Relaxed structures: I4/mmm In(110) on R-3c LaCuO3(01-12)

5 cells of In(110) on 2 of LaCuO3(01-12), with [1-1-3] along [2-201]; the film is strained by +4.0% and +2.9% in the plane and −5.4% along its normal. The learned potential PET-MAD placed the film on the substrate, for up to three pairs of terminations. DFT then relaxed up to 6 Å on each side of the interface, with the rest of the substrate held and the rest of the film rigid, and the same atoms of each slab alone.

The interface (Cu12In25La12O36), relaxed in r2SCAN+rVV10:
85
Lattice="5.4009 5.4696 0 -5.4009 5.4696 0 0 0 34.56" pbc="T T F"
O -0.026 0.293 6.717
O -0.026 5.763 6.717
O -2.746 7.923 6.728
O 2.654 7.923 6.728
La -2.909 5.591 7.15
La 2.492 5.591 7.15
La -0.2 2.618 7.15
La -0.2 8.088 7.15
O 1.125 3.992 8.624
O -1.573 4.218 8.615
O 3.828 4.218 8.615
O 1.125 9.461 8.624
Cu 2.584 2.756 8.82
Cu -0.118 5.45 8.822
Cu 5.283 5.45 8.822
Cu 2.584 8.226 8.82
O -1.359 1.467 8.968
O -4.061 6.737 8.977
O 1.34 6.737 8.977
O -1.359 6.937 8.968
O -2.783 2.992 10.765
O 2.618 2.992 10.765
O -0.094 5.214 10.769
O -0.094 10.683 10.769
La -0.119 2.738 10.87
La -2.817 5.464 10.869
La 2.583 5.464 10.869
La -0.119 8.207 10.87
O 1.184 1.46 12.48
O 3.875 6.729 12.534
O 1.179 6.935 12.505
O -1.526 6.727 12.573
Cu 2.617 2.72 12.732
Cu -0.066 5.473 12.73
Cu 5.336 5.483 12.727
Cu 2.628 8.197 12.724
O -1.321 4.006 12.949
O -4.036 4.186 12.916
O 1.373 4.189 12.898
O -1.325 9.472 12.957
La 2.688 5.503 14.519
La -0.021 2.776 14.636
La -2.77 5.463 14.561
La -0.051 8.181 14.599
O 0.03 0.396 14.676
O 0.055 5.777 14.679
O -2.853 7.857 14.695
O 2.629 7.875 14.665
O 3.808 4.325 16.415
O -1.583 4.341 16.472
O 1.115 9.316 16.562
Cu -2.681 2.727 16.695
Cu 0.022 5.447 16.698
Cu -5.381 5.46 16.688
Cu -2.706 8.169 16.733
O 1.113 3.829 16.852
O -1.161 7.031 17.119
O -1.185 1.534 17.168
O 1.514 6.638 17.23
O -3.878 6.593 17.389
In 2.927 5.366 18.095
In -2.338 5.434 18.204
In 0.266 8.176 18.19
In 0.212 2.598 18.359
In -1.059 9.677 20.332
In -1.069 4.241 20.539
In 1.565 5.389 21.149
In 1.734 8.45 21.093
In 0.199 1.236 21.195
In -2.326 7.217 21.269
In -0.506 2.574 23.89
In 2.734 3.668 23.89
In -1.586 5.855 23.89
In 1.654 6.949 23.89
In 0.574 10.231 23.89
In -2.665 3.662 26.099
In 0.575 4.756 26.099
In 3.816 5.85 26.099
In -3.746 6.944 26.099
In -0.505 8.038 26.099
In -0.505 2.572 28.309
In 2.736 3.666 28.309
In -1.585 5.854 28.309
In 1.655 6.948 28.309
In 0.575 10.23 28.309

The strained slab of I4/mmm In(110) alone (In25), relaxed in r2SCAN+rVV10:
25
Lattice="5.4009 5.4696 0 -5.4009 5.4696 0 0 0 22.4" pbc="T T F"
In -0.381 2.691 6.497
In 2.9 3.674 6.494
In -4.704 4.795 6.507
In -1.462 5.916 6.509
In 1.781 7.073 6.525
In 3.943 5.919 8.831
In -2.539 3.742 8.923
In 0.734 4.825 8.85
In -3.647 7.001 8.866
In -0.398 8.086 8.93
In -0.409 2.62 11.211
In 2.831 3.714 11.211
In -4.73 4.808 11.211
In -1.489 5.902 11.211
In 1.751 6.996 11.211
In -2.568 3.708 13.421
In 0.672 4.802 13.421
In 3.913 5.896 13.421
In -3.648 6.99 13.421
In -0.408 8.084 13.421
In -0.408 2.619 15.631
In 2.833 3.712 15.631
In -4.728 4.806 15.631
In -1.488 5.9 15.631
In 1.753 6.994 15.631
